Relaxed point defects in CaAl2O4 (P21/c)

Each is one defect in a periodic cell, named by the atoms that it adds and removes. Nearby atoms may have rearranged, and its site needn't be the most stable one. Unless it was free, the lattice is the bulk crystal's, which may come from another functional.

Sb in place of one O atom (Al32Ca16O63Sb, charge +2, atomic moments summing to 0.6 μB), loosely relaxed in r2SCAN:
112
Lattice="7.9374 -8.6045 -0.0152 -7.9374 -8.6045 0.0152 -7.0627 0 -10.2213" pbc="T T T"
O -4.928 -4.99 -9.856
O -4.933 -13.558 -9.834
O -5.366 -8.087 -9.844
O -13.334 -8.04 -9.769
O -11.189 -9.947 -9.581
O -3.234 -10.107 -9.461
O -5.914 -2.254 -9.486
O -5.96 -10.824 -9.448
Al -1.617 -9.455 -9.104
Al -9.586 -9.42 -9.1
Al -12.785 -9.548 -9.002
Al -4.862 -9.549 -9.01
Ca -7.23 -15.395 -8.902
Al -5.877 -12.461 -8.857
Al -9.041 -12.417 -8.897
Ca -7.131 -6.829 -8.915
Al -8.782 -3.82 -8.941
Al -5.701 -3.846 -8.788
Ca -3.489 -6.571 -8.687
Ca -11.484 -6.522 -8.697
O -7.463 -13.098 -8.56
O -7.285 -4.517 -8.435
O -0.998 -10.831 -8.192
O -2.068 -13.371 -8.056
O -9.081 -10.808 -8.135
O -1.601 -8.013 -8.112
O -9.595 -7.944 -8.133
O -2.131 -4.88 -7.983
Ca -3.13 -11.331 -7.324
O -4.579 -9.204 -7.301
O -5.457 -6.509 -7.251
O -4.62 -0.619 -7.305
O -5.539 -15.136 -7.185
O -5.235 -12.29 -7.211
O -5.006 -3.671 -7.18
O -7.229 -8.691 -6.959
O 0.682 -8.801 -6.719
Ca -3.119 -2.234 -6.631
Ca 0.689 -11.134 -6.461
Ca -7.409 -11.032 -6.506
Al -0.937 -8.177 -6.49
Al -8.846 -8.129 -6.545
Al -5.659 -8.077 -6.46
Al 2.282 -8.128 -6.432
Al -1.79 -13.82 -6.335
Al -1.786 -5.245 -6.288
Al -5.144 -13.728 -6.205
Al -4.96 -5.16 -6.228
O -3.452 -13.999 -5.763
O -0.74 -6.572 -5.842
O -8.735 -6.542 -5.837
O -3.374 -5.682 -5.697
O -1.151 -12.349 -5.579
O -1.204 -3.733 -5.55
O -9.582 -9.3 -5.476
O -1.795 -9.259 -5.344
O -6.051 -13.501 -4.706
Sb -3.819 -10.199 -4.703
O 2.555 -7.929 -4.708
O -5.705 -7.786 -4.716
O -5.823 -4.857 -4.724
O -3.658 -2.942 -4.491
O 1.615 -10.718 -4.369
O -6.365 -10.705 -4.292
Al -1.918 -12.077 -4.038
Al -2.051 -3.449 -4.033
Ca -7.532 -6.229 -3.853
Al -5.239 -3.399 -3.915
Ca 0.285 -6.361 -3.798
Al -9.441 -9.124 -3.736
Al 1.852 -9.148 -3.663
Ca -3.914 -14.912 -3.639
Al -1.377 -9.074 -3.627
Al -6.247 -9.047 -3.602
Al -6.165 -12.241 -3.51
Ca -3.932 -6.307 -3.547
O 0.233 -8.596 -3.246
O -7.874 -8.535 -3.22
O -1.945 -13.534 -3.084
O -1.935 -4.931 -3.087
O -1.573 -10.71 -2.972
O -1.559 -2.123 -2.981
O 5.36 -8.027 -2.919
O -2.348 -7.856 -2.865
O -4.87 -12.474 -2.327
O 0.569 -4.189 -2.151
O -4.903 -3.819 -2.23
O 2.061 -6.498 -2.14
O -5.948 -6.419 -2.088
O -5.547 -9.254 -1.987
O 2.557 -9.338 -2.049
O 0.332 -12.714 -1.69
Al -1.116 -4.73 -1.561
Ca -3.614 -10.734 -1.452
Ca 4.422 -10.744 -1.497
Al -1.277 -13.375 -1.432
Al 1.904 -13.422 -1.351
Ca 0.147 -10.391 -1.272
Al 2.077 -4.943 -1.343
Al 5.703 -7.647 -1.231
Ca 0.053 -1.677 -1.233
Al -5.419 -7.751 -1.069
Al 2.577 -7.839 -1.128
Al -2.171 -7.571 -1.142
O -1.126 -14.988 -0.775
O -1.004 -6.294 -0.788
O 4.133 -7.265 -0.58
O -3.801 -7.199 -0.623
O -1.767 -3.549 -0.456
O -2.183 -12.268 -0.41
O -1.641 -9.082 -0.371
O 6.219 -9.136 -0.417

Zn in place of one Al atom (Al31Ca16O64Zn, charge +1), loosely relaxed in r2SCAN:
112
Lattice="7.9374 -8.6045 -0.0152 -7.9374 -8.6045 0.0152 -7.0627 0 -10.2213" pbc="T T T"
O -4.938 -13.551 -9.821
O -13.427 -8.068 -9.812
O -4.906 -4.915 -9.767
O -3.356 -9.749 -9.733
O -11.212 -9.975 -9.565
O -5.506 -7.953 -9.577
O -5.961 -10.798 -9.423
O -5.965 -2.212 -9.436
Al -9.609 -9.46 -9.07
Al -1.743 -9.398 -9.138
Al -12.801 -9.523 -9.013
Ca -7.238 -15.357 -8.891
Al -9.015 -12.397 -8.899
Al -4.916 -9.496 -8.939
Al -8.872 -3.763 -8.942
Al -5.807 -12.425 -8.802
Ca -7.3 -6.722 -8.746
Ca -11.457 -6.53 -8.676
Al -5.724 -3.789 -8.728
Ca -3.627 -6.544 -8.648
O -7.424 -13.037 -8.514
O -7.336 -4.346 -8.321
O -1.252 -10.791 -8.202
O -1.646 -7.933 -8.182
O -9.102 -10.82 -8.082
O -9.522 -7.979 -8.116
O -9.925 -4.905 -8.14
O -2.144 -4.87 -8.038
O -4.536 -9.178 -7.255
O -12.502 -9.142 -7.321
O -5.584 -15.09 -7.225
O -5.142 -12.237 -7.161
O -5.518 -6.486 -7.15
O -5.006 -3.637 -7.128
O 0.696 -8.738 -6.909
O -7.201 -8.73 -6.808
Ca -3.143 -10.832 -6.55
Al -0.915 -8.12 -6.571
Ca -3.155 -2.198 -6.58
Ca 0.527 -11.076 -6.514
Al -8.823 -8.132 -6.5
Al 2.276 -8.09 -6.496
Al -1.743 -13.809 -6.432
Ca -7.391 -11.061 -6.446
Al -5.616 -8.09 -6.395
Al -5.015 -13.737 -6.261
Al -1.813 -5.216 -6.349
Al -4.977 -5.126 -6.181
O -3.368 -14.275 -5.978
O -0.698 -6.498 -5.971
O -8.637 -6.502 -5.885
O -3.374 -5.656 -5.706
O -1.267 -12.319 -5.597
O -9.661 -9.254 -5.459
O -1.722 -9.229 -5.489
O -1.216 -3.765 -5.513
O 2.525 -7.946 -4.759
O -5.435 -7.928 -4.662
O -5.813 -4.87 -4.664
O -5.703 -13.54 -4.636
O -3.654 -11.587 -4.456
O 1.551 -10.731 -4.499
O -6.359 -10.72 -4.363
O -3.656 -2.921 -4.413
Al -2.027 -12.068 -4.017
Ca 0.294 -6.088 -3.982
Al -2.055 -3.504 -3.982
Ca -3.76 -15.078 -3.897
Al -5.252 -11.985 -3.883
Al -5.28 -3.36 -3.903
Al -1.462 -9.081 -3.758
Al 1.686 -9.146 -3.783
Ca -7.556 -6.17 -3.824
Al -9.407 -9.171 -3.739
Al -6.24 -9.118 -3.657
Ca -3.951 -6.365 -3.556
O 0.133 -8.399 -3.41
O -7.855 -8.49 -3.32
O -1.938 -13.58 -3.096
O -1.52 -10.701 -3.029
O -1.938 -4.989 -3.035
O -1.499 -2.157 -2.983
O 5.335 -8.132 -2.902
O -2.539 -8.057 -2.831
O -4.982 -12.209 -2.159
O 2.368 -9.546 -2.212
O -4.93 -3.803 -2.22
O -5.967 -6.415 -2.091
O -5.558 -9.265 -2.035
O 0.562 -4.841 -1.962
O 3.058 -6.409 -1.763
O 0.332 -12.761 -1.73
Ca 4.38 -10.701 -1.585
Ca -3.544 -10.576 -1.513
Al -1.133 -4.912 -1.459
Al -1.287 -13.369 -1.449
Al 1.908 -13.427 -1.336
Ca 0.056 -10.5 -1.269
Al 5.716 -7.61 -1.29
Al 2.157 -4.826 -1.265
Ca 0.039 -1.757 -1.206
Zn 2.273 -8.127 -1.053
Al -5.491 -7.777 -1.094
Al -2.28 -7.688 -1.122
O -1.136 -14.978 -0.774
O 4.108 -6.794 -0.755
O -3.89 -7.291 -0.584
O -1.242 -6.406 -0.586
O -1.703 -3.556 -0.471
O -2.124 -12.222 -0.421
O -1.716 -9.197 -0.382
O 6.154 -9.084 -0.438

Zn in place of one Al atom (Al31Ca16O64Zn, atomic moments summing to 0.9 μB), loosely relaxed in r2SCAN:
112
Lattice="7.9374 -8.6045 -0.0152 -7.9374 -8.6045 0.0152 -7.0627 0 -10.2213" pbc="T T T"
O -4.957 -4.968 -9.851
O -4.934 -13.578 -9.838
O -13.342 -8.045 -9.792
O -5.365 -8.019 -9.662
O -11.18 -9.96 -9.586
O -3.235 -9.925 -9.61
O -5.919 -10.82 -9.457
O -5.937 -2.22 -9.465
Al -9.575 -9.452 -9.085
Al -1.63 -9.439 -9.104
Al -12.776 -9.538 -9.018
Al -4.826 -9.546 -8.986
Ca -7.188 -15.38 -8.881
Al -8.982 -12.406 -8.872
Ca -7.178 -6.768 -8.878
Al -8.951 -3.792 -8.877
Al -5.772 -12.435 -8.81
Al -5.759 -3.827 -8.798
Ca -11.443 -6.541 -8.705
Ca -3.549 -6.532 -8.716
O -7.389 -13.047 -8.496
O -7.371 -4.426 -8.449
O -1.555 -7.953 -8.162
O -9.073 -10.814 -8.091
O -1.133 -10.805 -8.117
O -9.505 -7.968 -8.135
O -10.019 -4.871 -8.011
O -2.108 -4.867 -7.996
O -4.533 -9.214 -7.275
O -4.538 -0.577 -7.334
O -5.506 -15.116 -7.221
O -5.069 -12.269 -7.192
O -5.499 -6.511 -7.2
O -5.049 -3.672 -7.183
O 0.75 -8.74 -6.865
O -7.189 -8.743 -6.835
Ca -3.11 -10.858 -6.601
Ca -3.127 -2.241 -6.611
Ca 0.562 -11.087 -6.465
Al -8.804 -8.135 -6.516
Al -0.864 -8.13 -6.536
Al 2.34 -8.109 -6.465
Ca -7.379 -11.075 -6.42
Al -5.6 -8.11 -6.433
Al -1.782 -13.84 -6.325
Al -1.796 -5.237 -6.304
Al -4.991 -13.747 -6.24
Al -4.987 -5.149 -6.217
O -8.638 -6.524 -5.857
O -0.691 -6.517 -5.883
O -3.383 -14.269 -5.776
O -3.384 -5.661 -5.715
O -1.227 -12.351 -5.533
O -9.636 -9.278 -5.48
O -1.699 -9.267 -5.501
O -1.228 -3.754 -5.507
O -5.821 -13.443 -4.716
O 2.567 -7.965 -4.733
O -5.415 -7.921 -4.698
O -5.836 -4.866 -4.701
O -3.657 -11.558 -4.475
O -3.68 -2.944 -4.473
O -6.364 -10.678 -4.361
O 1.56 -10.711 -4.426
Al -2.048 -12.07 -3.995
Al -2.082 -3.484 -3.987
Al -5.263 -11.956 -3.919
Al -5.282 -3.374 -3.92
Al -1.469 -9.113 -3.771
Ca -7.6 -6.15 -3.808
Ca 0.343 -6.119 -3.843
Ca -3.914 -14.994 -3.65
Al -9.427 -9.141 -3.749
Al -6.232 -9.079 -3.669
Al 1.705 -9.114 -3.725
Ca -3.952 -6.379 -3.583
O -7.854 -8.476 -3.35
O 0.114 -8.44 -3.42
O -1.969 -13.563 -3.053
O -1.542 -10.709 -2.997
O -2.009 -4.966 -3.032
O -1.57 -2.128 -2.987
O -2.541 -8.064 -2.868
O 5.35 -8.1 -2.886
O 2.11 -6.323 -2.252
O -4.974 -12.269 -2.21
O -4.964 -3.772 -2.229
O 2.32 -9.428 -2.094
O -5.534 -9.248 -2.051
O -5.959 -6.413 -2.103
O 0.336 -4.23 -1.789
O 0.319 -12.761 -1.714
Ca 4.356 -10.701 -1.514
Ca -3.545 -10.639 -1.506
Al -1.297 -13.375 -1.422
Al -1.284 -4.805 -1.426
Al 1.951 -4.791 -1.361
Al 1.9 -13.424 -1.346
Ca 0.144 -10.431 -1.303
Ca 0.089 -1.88 -1.304
Al -2.237 -7.68 -1.173
Al 5.733 -7.672 -1.229
Al -5.45 -7.767 -1.102
Zn 2.52 -7.794 -1.141
O -1.11 -14.996 -0.764
O -1.146 -6.396 -0.723
O -3.839 -7.249 -0.626
O 4.206 -6.999 -0.637
O -2.144 -12.253 -0.382
O -1.672 -9.169 -0.389
O 6.255 -9.153 -0.417
O -2.053 -3.611 -0.393

Zn in place of one Al atom (Al31Ca16O64Zn, charge +3), loosely relaxed in r2SCAN:
112
Lattice="7.9374 -8.6045 -0.0152 -7.9374 -8.6045 0.0152 -7.0627 0 -10.2213" pbc="T T T"
O -5.145 -13.733 -9.899
O -11.306 -9.596 -9.895
O -13.394 -8.097 -9.83
O -5.388 -8.088 -9.828
O -5.016 -5.059 -9.753
O -5.948 -10.854 -9.564
O -3.245 -10.028 -9.56
O -5.912 -2.264 -9.386
Al -9.661 -9.355 -9.175
Al -4.859 -9.583 -9.056
Al -1.649 -9.46 -9.098
Al -12.841 -9.533 -8.954
Ca -7.104 -15.339 -8.928
Al -8.999 -12.418 -8.881
Al -5.792 -12.446 -8.882
Ca -7.103 -6.781 -8.928
Ca -11.413 -6.48 -8.819
Al -8.987 -3.787 -8.832
Ca -3.5 -6.59 -8.729
Al -5.808 -3.876 -8.726
O -7.433 -4.484 -8.417
O -7.403 -12.936 -8.348
O -9.316 -10.791 -8.217
O -9.517 -7.91 -8.206
O -1.099 -10.794 -8.09
O -1.589 -7.982 -8.143
O -2.247 -13.355 -7.975
O -2.084 -4.93 -8.036
O -5.054 -12.189 -7.291
O -12.411 -9.173 -7.304
O -4.627 -9.221 -7.346
O -5.322 -15.07 -7.205
O -5.446 -6.523 -7.202
O -5.091 -3.662 -7.122
O 0.828 -8.626 -6.927
O -7.228 -8.664 -6.819
Ca -7.458 -11.006 -6.698
Ca -3.138 -10.772 -6.675
Al -8.876 -8.094 -6.559
Al -0.815 -8.107 -6.565
Ca -3.173 -2.258 -6.482
Ca 0.526 -10.996 -6.365
Al -5.602 -8.107 -6.42
Al 2.424 -8.057 -6.449
Al -1.932 -13.727 -6.301
Al -5.034 -13.607 -6.3
Al -1.757 -5.203 -6.328
Al -4.992 -5.16 -6.203
O -8.896 -6.485 -5.904
O -0.729 -6.521 -5.814
O -3.352 -5.536 -5.681
O -1.25 -3.663 -5.603
O -3.51 -13.832 -5.479
O -1.531 -9.333 -5.534
O -9.683 -9.25 -5.522
O -1.205 -12.366 -5.436
O -6.199 -13.395 -4.875
O -6.532 -12.025 -4.718
O -5.221 -7.935 -4.722
O 2.575 -7.903 -4.711
O -5.832 -4.898 -4.683
O -3.691 -11.201 -4.406
O 1.659 -10.739 -4.333
O -3.598 -2.94 -4.277
Al -2.186 -12.076 -4
Ca -7.884 -5.756 -4.018
Al -1.92 -3.399 -3.981
Al -5.227 -3.45 -3.854
Al -1.42 -9.153 -3.799
Al -9.383 -9.024 -3.808
Al 1.825 -9.123 -3.686
O -7.858 -8.178 -3.615
Ca 0.159 -6.302 -3.631
Ca -3.778 -6.226 -3.525
Ca -3.971 -14.918 -3.446
Zn -5.3 -11.296 -3.398
O 0.182 -8.613 -3.309
Al -6.182 -8.194 -3.326
O -1.348 -2.018 -3.051
O -2.073 -13.53 -3.015
O -1.587 -10.736 -3.008
O -2.382 -7.955 -2.961
O -1.805 -4.89 -3.041
O -2.519 -16.616 -2.886
O -5.588 -9.464 -2.209
O -5.859 -6.824 -2.158
O -4.898 -4.054 -2.21
O 2.506 -9.305 -2.062
O 1.96 -6.43 -2.107
O 0.364 -13.025 -1.972
O -4.761 -12.472 -2.006
O 0.413 -4.082 -1.645
Ca 4.363 -10.785 -1.5
Al 1.889 -13.734 -1.439
Al -1.255 -13.477 -1.445
Ca -3.33 -10.835 -1.406
Ca 0.155 -10.502 -1.385
Al -1.189 -4.748 -1.378
Al 1.944 -4.851 -1.273
Al -2.109 -7.664 -1.244
Al 5.689 -7.701 -1.188
Ca 0.058 -1.837 -1.159
Al 2.499 -7.805 -1.128
Al -5.166 -8.158 -0.933
O -0.996 -6.394 -0.821
O -1.15 -15.038 -0.701
O -3.717 -7.185 -0.716
O 4.091 -7.23 -0.67
O -1.667 -9.189 -0.451
O -1.917 -12.257 -0.394
O 6.211 -9.202 -0.418
O -2.083 -3.65 -0.355

Zn in place of one Al atom (Al31Ca16O64Zn, charge +2, atomic moments summing to 2.6 μB), loosely relaxed in r2SCAN:
112
Lattice="7.9374 -8.6045 -0.0152 -7.9374 -8.6045 0.0152 -7.0627 0 -10.2213" pbc="T T T"
O -4.959 -13.575 -9.851
O -13.299 -8.057 -9.802
O -5.352 -8.062 -9.793
O -4.981 -5.003 -9.809
O -11.187 -9.99 -9.554
O -5.963 -10.822 -9.481
O -3.237 -10.008 -9.506
O -5.963 -2.221 -9.49
Al -9.579 -9.429 -9.122
Al -1.622 -9.431 -9.117
Al -12.791 -9.557 -9.006
Al -4.852 -9.563 -8.999
Ca -7.11 -15.395 -8.895
Al -8.962 -12.391 -8.87
Ca -7.122 -6.799 -8.91
Al -8.952 -3.781 -8.855
Al -5.797 -12.433 -8.82
Ca -11.395 -6.483 -8.814
Ca -3.467 -6.511 -8.811
Al -5.813 -3.828 -8.815
O -7.398 -13.079 -8.463
O -7.402 -4.494 -8.467
O -9.526 -7.936 -8.185
O -1.562 -7.935 -8.188
O -9.038 -10.78 -8.128
O -1.048 -10.773 -8.133
O -2.15 -13.375 -7.956
O -2.151 -4.791 -7.972
O -4.592 -9.247 -7.287
O -4.581 -0.642 -7.311
O -5.27 -15.102 -7.204
O -5.137 -12.221 -7.189
O -5.318 -6.509 -7.201
O -5.134 -3.622 -7.191
O -7.195 -8.603 -6.878
O 0.777 -8.58 -6.871
Ca -3.085 -10.87 -6.744
Ca -3.101 -2.262 -6.726
Al -8.851 -8.109 -6.556
Al -0.885 -8.111 -6.56
Ca -7.335 -11.004 -6.519
Ca 0.618 -10.962 -6.457
Al -5.573 -8.09 -6.431
Al 2.411 -8.075 -6.44
Al -1.755 -13.737 -6.286
Al -1.749 -5.143 -6.306
Al -5.039 -13.672 -6.214
Al -5.066 -5.082 -6.232
O -8.787 -6.53 -5.82
O -0.858 -6.532 -5.823
O -3.402 -5.345 -5.594
O -3.389 -13.855 -5.548
O -1.079 -12.316 -5.495
O -9.66 -9.284 -5.535
O -1.67 -9.308 -5.547
O -1.15 -3.692 -5.518
O -5.998 -13.617 -4.745
O -5.349 -7.909 -4.7
O 2.643 -7.941 -4.705
O -5.943 -4.904 -4.723
O -3.614 -11.723 -4.601
O -3.677 -3.256 -4.624
O 1.711 -10.682 -4.407
O -6.447 -10.618 -4.446
Al -1.966 -12.111 -3.994
Al -2.007 -3.508 -3.998
Al -5.329 -3.468 -3.918
Zn -5.429 -12.024 -3.805
Al -9.47 -9.105 -3.806
Al -1.47 -9.116 -3.814
Ca -7.712 -6.177 -3.779
Ca 0.218 -6.23 -3.76
Al -6.168 -9.06 -3.682
Al 1.797 -9.092 -3.688
Ca -3.99 -14.851 -3.47
Ca -3.96 -6.334 -3.484
O -7.835 -8.591 -3.373
O 0.148 -8.578 -3.396
O -1.905 -13.567 -3.028
O -1.693 -10.69 -3.015
O -2.451 -7.957 -2.952
O -1.917 -4.957 -3.023
O -1.768 -2.075 -3.029
O -2.45 -16.516 -2.942
O -4.909 -3.859 -2.263
O -4.785 -12.601 -2.135
O -5.495 -9.303 -2.069
O 2.456 -9.307 -2.054
O -6.012 -6.458 -2.11
O 1.9 -6.476 -2.097
O 0.345 -12.734 -1.747
O 0.36 -4.119 -1.732
Al 1.893 -13.456 -1.362
Al -1.249 -13.391 -1.394
Ca -3.569 -10.752 -1.431
Ca 4.333 -10.749 -1.405
Al -1.245 -4.779 -1.392
Ca 0.077 -10.421 -1.316
Al 1.884 -4.889 -1.317
Ca 0.046 -1.814 -1.308
Al -2.202 -7.662 -1.232
Al 5.721 -7.65 -1.23
Al -5.434 -7.803 -1.123
Al 2.499 -7.812 -1.124
O -1.107 -14.998 -0.718
O -3.823 -7.216 -0.738
O 4.104 -7.222 -0.723
O -1.098 -6.395 -0.745
O 6.21 -9.169 -0.458
O -2.089 -12.244 -0.377
O -1.703 -9.165 -0.439
O -2.096 -3.644 -0.367

Zn in place of one Al atom (Al31Ca16O64Zn, charge -1), relaxed in r2SCAN:
112
Lattice="7.9374 -8.6045 -0.0152 -7.9374 -8.6045 0.0152 -7.0627 0 -10.2213" pbc="T T T"
O -4.986 -4.958 -9.858
O -4.925 -13.585 -9.846
O -13.312 -8.044 -9.791
O -5.452 -8.033 -9.65
O -11.164 -9.974 -9.571
O -3.249 -9.925 -9.592
O -5.914 -10.836 -9.458
O -5.935 -2.201 -9.46
Al -9.555 -9.451 -9.092
Al -1.642 -9.428 -9.113
Al -12.761 -9.539 -9.012
Al -4.847 -9.528 -8.994
Ca -7.179 -15.396 -8.901
Al -8.963 -12.413 -8.872
Ca -7.16 -6.75 -8.907
Al -8.995 -3.792 -8.863
Al -5.758 -12.445 -8.809
Ca -3.539 -6.532 -8.828
Al -5.781 -3.816 -8.81
Ca -11.438 -6.547 -8.71
O -7.375 -13.062 -8.489
O -7.399 -4.398 -8.454
O -1.547 -7.951 -8.159
O -9.045 -10.814 -8.102
O -1.157 -10.799 -8.112
O -9.493 -7.972 -8.134
O -2.104 -13.481 -7.985
O -2.108 -4.861 -8.005
O -12.461 -9.181 -7.316
O -4.546 -9.228 -7.273
O -5.485 -15.125 -7.219
O -5.05 -12.289 -7.194
O -5.503 -6.51 -7.205
O -5.062 -3.669 -7.194
O 0.757 -8.741 -6.863
O -7.187 -8.754 -6.797
Ca -3.12 -10.854 -6.604
Ca -3.114 -2.253 -6.626
Ca 0.548 -11.093 -6.472
Al -8.798 -8.136 -6.51
Al -0.86 -8.129 -6.539
Al 2.349 -8.115 -6.456
Ca -7.359 -11.087 -6.419
Al -5.594 -8.105 -6.438
Al -1.805 -13.847 -6.285
Al -1.8 -5.24 -6.314
Al -4.987 -13.759 -6.222
Al -4.988 -5.149 -6.231
O -0.697 -6.519 -5.884
O -8.646 -6.528 -5.841
O -3.393 -14.271 -5.701
O -3.386 -5.649 -5.716
O -1.238 -12.349 -5.519
O -9.639 -9.279 -5.484
O -1.692 -9.271 -5.503
O -1.235 -3.747 -5.525
O -5.864 -13.429 -4.737
O 2.57 -7.975 -4.728
O -5.376 -7.927 -4.704
O -5.841 -4.874 -4.712
O -3.668 -11.559 -4.464
O -3.679 -2.95 -4.499
O -6.354 -10.679 -4.365
O 1.558 -10.724 -4.448
Al -2.059 -12.071 -3.98
Al -2.078 -3.47 -3.996
Al -5.275 -11.972 -3.915
Al -5.278 -3.378 -3.933
Al -9.412 -9.128 -3.754
Al -1.47 -9.116 -3.771
Ca -7.617 -6.157 -3.783
Ca 0.32 -6.14 -3.812
Al -6.201 -9.081 -3.682
Al 1.723 -9.135 -3.717
Ca -3.95 -6.345 -3.586
Ca -3.974 -15.002 -3.522
O -7.822 -8.489 -3.366
O 0.119 -8.483 -3.405
O -1.952 -13.555 -3.036
O -1.563 -10.705 -2.988
O -1.986 -4.95 -3.042
O -1.575 -2.114 -2.994
O 5.414 -8.06 -2.894
O -2.525 -8.032 -2.887
O 1.976 -6.302 -2.265
O -4.921 -3.813 -2.257
O -4.998 -12.286 -2.207
O 2.36 -9.497 -2.121
O -5.514 -9.251 -2.055
O -5.946 -6.417 -2.107
O 0.35 -12.733 -1.731
O 0.289 -4.12 -1.7
Ca -3.545 -10.684 -1.491
Ca 4.334 -10.656 -1.514
Al -1.254 -13.384 -1.415
Al 1.918 -13.422 -1.357
Al -1.313 -4.764 -1.411
Al 1.883 -4.802 -1.376
Ca 0.177 -10.392 -1.312
Ca 0.113 -1.82 -1.317
Zn 2.474 -7.807 -1.156
Al -2.226 -7.67 -1.187
Al 5.75 -7.643 -1.208
Al -5.434 -7.768 -1.109
O -1.01 -15.007 -0.8
O 4.22 -7.066 -0.661
O -1.153 -6.373 -0.742
O -3.828 -7.252 -0.627
O -2.122 -12.269 -0.38
O -1.671 -9.162 -0.403
O 6.28 -9.146 -0.405
O -2.165 -3.644 -0.369

Mg in place of one Al atom (Al31Ca16MgO64, charge +1), loosely relaxed in r2SCAN:
112
Lattice="7.9374 -8.6045 -0.0152 -7.9374 -8.6045 0.0152 -7.0627 0 -10.2213" pbc="T T T"
O -4.936 -13.562 -9.813
O -3.387 -9.559 -9.844
O -13.408 -8.057 -9.798
O -4.936 -4.932 -9.755
O -11.208 -9.973 -9.567
O -5.541 -7.966 -9.644
O -5.917 -10.811 -9.42
O -5.962 -2.21 -9.447
Al -1.763 -9.359 -9.163
Al -9.601 -9.464 -9.076
Al -12.797 -9.525 -9.016
Ca -7.226 -15.36 -8.89
Al -9.017 -12.401 -8.896
Al -4.952 -9.456 -8.94
Al -8.916 -3.761 -8.945
Al -5.802 -12.433 -8.793
Ca -7.271 -6.731 -8.799
Ca -11.461 -6.552 -8.683
Al -5.744 -3.784 -8.726
Ca -3.638 -6.531 -8.618
O -7.423 -13.036 -8.509
O -7.367 -4.312 -8.325
O -1.357 -10.783 -8.238
O -1.647 -7.916 -8.178
O -9.1 -10.823 -8.082
O -9.513 -7.983 -8.125
O -9.949 -4.912 -8.138
O -2.146 -4.871 -8.032
O -4.518 -9.163 -7.268
O -4.567 -0.543 -7.337
O -5.586 -15.095 -7.214
O -5.149 -12.243 -7.146
O -5.532 -6.486 -7.149
O -5.019 -3.638 -7.129
O 0.693 -8.735 -6.919
O -7.193 -8.749 -6.804
Al -0.915 -8.119 -6.569
Ca -3.16 -2.198 -6.582
Ca 0.502 -11.067 -6.509
Ca -3.16 -10.837 -6.523
Al -8.816 -8.136 -6.509
Al 2.277 -8.099 -6.489
Al -1.75 -13.816 -6.432
Ca -7.394 -11.075 -6.439
Al -5.616 -8.091 -6.395
Al -1.82 -5.222 -6.343
Al -5.018 -13.745 -6.248
Al -4.993 -5.123 -6.179
O -3.371 -14.272 -5.958
O -0.708 -6.502 -5.951
O -8.641 -6.507 -5.885
O -3.388 -5.656 -5.709
O -1.278 -12.32 -5.602
O -9.664 -9.253 -5.465
O -1.712 -9.244 -5.495
O -1.226 -3.764 -5.52
O 2.538 -7.961 -4.753
O -5.434 -7.935 -4.662
O -5.829 -4.868 -4.664
O -5.71 -13.547 -4.623
O 1.541 -10.729 -4.506
O -3.655 -11.591 -4.427
O -6.363 -10.728 -4.351
O -3.666 -2.917 -4.402
Al -2.019 -12.071 -4.011
Ca 0.286 -6.099 -3.958
Al -2.062 -3.509 -3.993
Ca -3.765 -15.076 -3.891
Al -5.257 -11.993 -3.864
Al -5.296 -3.358 -3.899
Al 1.702 -9.153 -3.758
Al -1.453 -9.089 -3.762
Ca -7.567 -6.171 -3.828
Al -9.413 -9.175 -3.745
Al -6.246 -9.12 -3.655
Ca -3.965 -6.361 -3.546
O 0.138 -8.404 -3.417
O -7.864 -8.491 -3.325
O -1.909 -13.583 -3.094
O -1.503 -10.706 -3.025
O -1.944 -4.99 -3.045
O -1.503 -2.163 -2.991
O 5.332 -8.137 -2.893
O -2.537 -8.06 -2.848
O 2.371 -9.561 -2.195
O -4.92 -3.839 -2.227
O -4.983 -12.222 -2.141
O -5.997 -6.418 -2.085
O -5.571 -9.27 -2.032
O 0.544 -4.787 -1.947
O 3.052 -6.42 -1.764
O 0.342 -12.716 -1.699
Ca 4.396 -10.756 -1.622
Ca -3.535 -10.586 -1.515
Al -1.153 -4.904 -1.464
Al -1.272 -13.342 -1.442
Al 1.899 -13.43 -1.328
Ca 0.123 -10.424 -1.28
Al 5.773 -7.603 -1.301
Al 2.146 -4.839 -1.255
Ca 0.051 -1.799 -1.227
Al -5.5 -7.779 -1.097
Al -2.282 -7.694 -1.137
Mg 2.649 -8.204 -0.938
O -1.107 -14.958 -0.778
O 4.119 -6.801 -0.76
O -3.893 -7.284 -0.611
O -1.25 -6.405 -0.609
O -1.752 -3.559 -0.477
O -2.156 -12.239 -0.412
O -1.718 -9.199 -0.391
O 6.194 -9.071 -0.433
